Relaxed crystal structures

CaLa2Ir2 (Cmmm), relaxed in r2SCAN+rVV10:
{"group": "Cmmm", "cell": {"a": 4.265, "b": 16.316, "c": 3.909}, "sites": [["Ca", "2a", 0, 0, 0], ["Ir", "4i", 0, 0.1853, 0], ["La", "4j", 0, 0.3403, 0.5]]}

CaLa2Pt2 (Cmmm), relaxed in r2SCAN+rVV10:
{"group": "Cmmm", "cell": {"a": 4.384, "b": 16.398, "c": 3.95}, "sites": [["Ca", "2a", 0, 0, 0], ["Pt", "4i", 0, 0.1851, 0], ["La", "4j", 0, 0.3425, 0.5]]}

CaLa2Pt2 (Pmmn), relaxed in r2SCAN+rVV10:
{"group": "Pmmn", "origin": 2, "cell": {"a": 4.394, "b": 3.977, "c": 16.353}, "sites": [["Ca", "2a", 0.25, 0.25, 0.0772], ["Pt", "2a", 0.25, 0.25, 0.2594], ["La", "2a", 0.25, 0.25, 0.7652], ["Pt", "2b", 0.25, 0.75, 0.6107], ["La", "2b", 0.25, 0.75, 0.4212]]}

CaPt2Ge2 (P4/nmm), relaxed in r2SCAN+rVV10:
{"group": "P4/nmm", "origin": 2, "cell": {"a": 4.256, "c": 10.223}, "sites": [["Ca", "2c", 0.25, 0.25, 0.7478], ["Pt", "2a", 0.75, 0.25, 0], ["Pt", "2c", 0.25, 0.25, 0.3713], ["Ge", "2b", 0.75, 0.25, 0.5], ["Ge", "2c", 0.25, 0.25, 0.1322]]}

CaPt2Ge2 (I4/mmm), no spin, relaxed in r2SCAN+rVV10:
{"group": "I4/mmm", "cell": {"a": 4.33, "c": 9.984}, "sites": [["Ca", "2a", 0, 0, 0], ["Pt", "4d", 0, 0.5, 0.25], ["Ge", "4e", 0, 0, 0.3742]]}
